Relaxed structures from a DFT study of a free-standing (001) film of 6 cation layers cut from polar orthorhombic (Pca21) HfO2; polar axis c, with 1 × (O²⁻ added on the positive face and O²⁻ taken off on the negative face) per 26 Å² cell, faces named by its polarization as cut

They can include metastable forms, forms that only their symmetry keeps from distorting, and reference structures, such as a clean host or a free molecule. Many lattices were held, and may come from another functional. Learned potentials proposed many of the starting structures, and made any amorphous part.

A film (12 Hf and 24 O atoms), relaxed in r2SCAN+rVV10:
36
Lattice="5.0147 0 0 0 5.2247 0 0 0 29" pbc="T T F"
O 2.437 1.02 6.997
O 0.239 3.512 7.679
Hf 3.623 2.291 8.017
Hf 1.379 5.099 8.266
O 4.765 0.892 8.768
O 2.785 3.841 9.137
O 2.435 1.333 9.514
O 0.74 4.645 10.611
Hf 3.965 0.329 10.748
Hf 1.622 2.8 10.714
O 4.755 2.184 11.052
O 2.943 3.96 11.896
O 2.451 1.38 11.965
O 4.707 0.524 12.903
Hf 1.585 5.088 13.092
Hf 3.887 2.403 13.245
O 0.684 3.273 13.416
O 2.316 1.247 14.424
O 2.843 3.957 14.534
O 4.578 1.877 15.247
Hf 1.338 2.81 15.522
Hf 3.524 0.245 15.905
O 0.281 4.47 16.087
O 1.986 1.398 16.928
O 2.5 3.91 17.175
O 4.271 0.867 17.794
Hf 0.947 5.02 18.112
Hf 3.134 2.399 18.516
O 4.863 3.467 18.797
O 1.673 1.205 19.454
O 2.099 3.914 19.907
O 4.015 1.615 20.341
Hf 0.535 2.799 20.807
Hf 2.82 0.27 21.075
O 4.419 4.259 21.575
O 1.627 1.568 22.003
